Relaxed crystal structures

Al2O3 (Ia-3), relaxed in HSE06:
{"group": "Ia-3", "cell": {"a": 8.874}, "sites": [["Al", "8a", 0, 0, 0], ["Al", "24d", 0.2881, 0, 0.25], ["O", "48e", 0.0904, 0.1391, 0.6362]]}

Mg3TeO6 (Ia-3), relaxed in HSE06:
{"group": "Ia-3", "cell": {"a": 9.535}, "sites": [["Te", "8a", 0, 0, 0], ["Mg", "24d", 0.2882, 0, 0.25], ["O", "48e", 0.0805, 0.1285, 0.6337]]}

GaAl3O6 (Ia-3), relaxed in HSE06:
{"group": "Ia-3", "cell": {"a": 8.974}, "sites": [["Ga", "8a", 0, 0, 0], ["Al", "24d", 0.2856, 0, 0.25], ["O", "48e", 0.0952, 0.1435, 0.6358]]}

Mg3WO6 (Ia-3), relaxed in HSE06:
{"group": "Ia-3", "cell": {"a": 9.507}, "sites": [["W", "8a", 0, 0, 0], ["Mg", "24d", 0.2899, 0, 0.25], ["O", "48e", 0.0775, 0.1284, 0.6348]]}

Ac2O3 (Ia-3), relaxed in HSE06:
{"group": "Ia-3", "cell": {"a": 11.778}, "sites": [["Ac", "8a", 0, 0, 0], ["Ac", "24d", 0.2781, 0, 0.25], ["O", "48e", 0.1028, 0.1386, 0.6286]]}

CoAl3O6 (Ia-3), relaxed in HSE06:
{"group": "Ia-3", "cell": {"a": 8.865}, "sites": [["Co", "8a", 0, 0, 0], ["Al", "24d", 0.2876, 0, 0.25], ["O", "48e", 0.0932, 0.1405, 0.6346]]}
